Relaxed structures: Sr2TeBr2

One point defect at a time was put into Sr2TeBr2: Br vacancy; Sr vacancy. The perfect cell has 30 atoms. Its lattice was held, and the atoms relaxed.

Sr2TeBr2 (P-3m1), relaxed in r2SCAN+D3(BJ) (VASP):
{"group": "P-3m1", "cell": {"a": 4.836, "c": 8.661}, "sites": [["Br", "2d", "1/3", "2/3", 0.3674], ["Sr", "2d", "1/3", "2/3", 0.7801], ["Te", "1a", 0, 0, 0]]}

Sr2TeBr2 (P-3m1), relaxed in rev-vdW-DF2 (VASP):
{"group": "P-3m1", "cell": {"a": 4.755, "c": 9.065}, "sites": [["Br", "2d", "1/3", "2/3", 0.6366], ["Sr", "2d", "1/3", "2/3", 0.2126], ["Te", "1a", 0, 0, 0]]}

Sr2TeBr2 (P-3m1), relaxed in LDA (SIESTA):
{"group": "P-3m1", "cell": {"a": 4.815, "c": 8.05}, "sites": [["Br", "2d", "1/3", "2/3", 0.3718], ["Sr", "2d", "1/3", "2/3", 0.7738], ["Te", "1a", 0, 0, 0]]}

A neutral Br vacancy in Sr2TeBr2 (P-3m1), 30-atom cell, spin-polarized, relaxed in r2SCAN+D3(BJ) (VASP):
{"group": "P31m", "cell": {"a": 8.377, "c": 17.322}, "sites": [["Br", "1a", 0, 0, 0.6771], ["Br", "2b", "1/3", "2/3", 0.1872], ["Br", "2b", "1/3", "2/3", 0.6828], ["Br", "3c", 0, 0.3083, 0.3085], ["Br", "3c", 0, 0.3275, 0.8184], ["Sr", "1a", 0, 0, 0.4004], ["Sr", "1a", 0, 0, 0.9006], ["Sr", "2b", "1/3", "2/3", 0.3791], ["Sr", "2b", "1/3", "2/3", 0.8936], ["Sr", "3c", 0, 0.3186, 0.116], ["Sr", "3c", 0, 0.3347, 0.6081], ["Te", "3c", 0, 0.6582, 0.4954], ["Te", "3c", 0, 0.6598, 0.0053]]}

A neutral Br vacancy in Sr2TeBr2 (P-3m1), 30-atom cell, spin-polarized, relaxed in rev-vdW-DF2 (VASP):
{"group": "P31m", "cell": {"a": 8.235, "c": 18.129}, "sites": [["Br", "1a", 0, 0, 0.6739], ["Br", "2b", "1/3", "2/3", 0.1885], ["Br", "2b", "1/3", "2/3", 0.6768], ["Br", "3c", 0, 0.3084, 0.3078], ["Br", "3c", 0, 0.3292, 0.8241], ["Sr", "1a", 0, 0, 0.3987], ["Sr", "1a", 0, 0, 0.9063], ["Sr", "2b", "1/3", "2/3", 0.3782], ["Sr", "2b", "1/3", "2/3", 0.9018], ["Sr", "3c", 0, 0.3197, 0.117], ["Sr", "3c", 0, 0.3338, 0.5998], ["Te", "3c", 0, 0.6581, 0.4913], ["Te", "3c", 0, 0.6604, 0.0097]]}

A neutral Br vacancy in Sr2TeBr2 (P-3m1), 30-atom cell, spin-polarized, relaxed in LDA (SIESTA) (doubtful):
{"group": "P31m", "cell": {"a": 8.341, "c": 16.101}, "sites": [["Br", "1a", 0, 0, 0.6847], ["Br", "2b", "1/3", "2/3", 0.1853], ["Br", "2b", "1/3", "2/3", 0.6862], ["Br", "3c", 0, 0.3139, 0.3088], ["Br", "3c", 0, 0.3305, 0.8152], ["Sr", "1a", 0, 0, 0.3964], ["Sr", "1a", 0, 0, 0.893], ["Sr", "2b", "1/3", "2/3", 0.3809], ["Sr", "2b", "1/3", "2/3", 0.8888], ["Sr", "3c", 0, 0.3185, 0.1154], ["Sr", "3c", 0, 0.3333, 0.6135], ["Te", "3c", 0, 0.6601, 0.0032], ["Te", "3c", 0, 0.6603, 0.498]]}
